Relaxed structures from a DFT study of these cases:
- an inhibitor layer of CF3COOH (bound by CF3COOH + NH2* → C2O2F3* + NH3) on amorphous Si3N4 with 4.3 NH2 and 4.3 NH per nm²
- a full inhibitor layer of CF3COOH (bound by CF3COOH + NH2* → C2O2F3* + NH3) on amorphous Si3N4 with 4.3 NH2 and 4.3 NH per nm²

They can include metastable forms and reference structures, such as a clean host or a free molecule. Learned potentials proposed many of the starting structures, and made any amorphous part.

A slab (C6F9H22N43O6Si31), relaxed in r2SCAN+rVV10 with the first 39 atoms held:
117
Lattice="10.7284 0 0 0.5929 10.8538 0 0 0 27.5" pbc="T T F"
H 2.188 4.547 6
H 5.754 2.33 6.18
H 10.494 4.261 6.169
H 3.997 7.335 6.398
H 6.981 8.052 6.417
H 3.483 2.948 6.589
H 6.258 10.457 6.727
H 5.228 4.859 6.786
Si 1.007 4.577 6.898
H 1.956 8.568 7.009
H 10.335 1.802 7.178
N 3.734 6.919 7.282
Si 5.192 1.868 7.478
N 3.711 2.662 7.536
N 8.811 6.255 7.483
H 2.967 10.382 7.474
N 5.474 0.144 7.553
H 8.732 0.884 7.605
H 11.187 8.916 7.608
N 0.959 6.191 7.706
Si 7.428 7.49 7.714
N 8.138 0.096 7.828
Si 4.791 5.75 7.882
Si 2.231 7.385 7.867
N 10.335 8.554 8.019
N 1.193 3.546 8.275
Si 10.277 6.88 8.401
N 3.258 10.443 8.433
Si 10.619 2.415 8.501
N 6.178 6.616 8.522
Si 6.697 0.455 8.707
N 6.376 2.136 8.839
Si 2.889 3.427 8.774
Si 9.291 9.658 8.783
Si 8.696 4.95 8.914
N 7.897 8.588 8.904
N 9.094 3.269 8.985
N 3.942 4.813 9.137
N 2.371 7.853 9.543
Si 2.261 0.796 9.613
N 0.54 1.14 9.564
Si 3.48 9.264 9.638
Si 7.497 3.028 9.849
N 9.806 5.955 9.788
N 7.271 4.739 9.886
N 3.087 2.256 9.986
N 4.976 8.646 10.042
Si 6.637 8.916 10.035
Si 6.415 6.193 10.212
N 7.098 10.528 10.343
N 9.64 10.526 10.315
Si 3.928 5.095 10.825
N 3.416 10.566 10.811
Si 10.525 0.257 10.897
Si 1.948 7.082 11.106
N 7.047 7.579 11.071
N 5.005 6.294 11.237
N 2.295 5.349 11.267
N 7.796 2.467 11.473
Si 10.031 5.752 11.454
Si 8.416 10.348 11.51
Si 3.687 2.443 11.599
N 4.661 3.789 11.581
Si 4.679 7.939 11.645
N 0.959 9.67 11.607
N 10.521 4.118 11.845
N 11.094 7.062 11.756
N 4.747 1.255 12.226
N 3.016 7.991 12.157
N 10.497 1.355 12.274
Si 9.426 2.763 12.307
Si 1.453 4.224 12.291
Si 4.378 10.701 12.262
Si 10.622 8.58 12.445
N 8.94 8.864 12.363
N 2.225 2.699 12.53
H 5.025 4.043 12.496
N 8.704 6.006 12.501
Si 7.938 7.498 12.48
Si 6.451 1.782 12.579
N 5.263 9.261 12.636
N 7.398 0.396 12.899
Si 2.119 9.362 12.862
Si 1.301 1.384 13.167
H 8.593 5.339 13.258
N 2.934 10.83 13.314
H 5.373 9.094 13.631
H 7.913 10.702 13.744
N 6.171 2.833 13.878
N 9.033 3.213 13.929
O 1.409 4.927 13.866
O 6.989 7.511 13.896
N 0.831 8.837 13.879
O 3.642 5.213 14.09
H 6.86 3.474 14.236
H 5.32 2.785 14.418
H 9.812 3.626 14.428
H 8.648 2.482 14.517
C 2.508 5.342 14.468
O 0.83 1.793 14.74
H 0.842 8.266 14.709
C 7.559 7.502 15.095
O 8.733 7.466 15.334
O 2.888 2.247 15.581
C 1.7 2.134 15.684
C 2.223 6.055 15.81
F 2.901 7.212 15.853
F 5.601 8.54 15.941
F 0.928 6.33 15.992
F 5.795 6.39 16.211
C 6.474 7.541 16.194
F 10.862 3.498 16.803
F 2.639 5.288 16.822
C 0.938 2.429 16.995
F 0.166 1.395 17.346
F 7.009 7.746 17.387
F 1.77 2.7 17.987
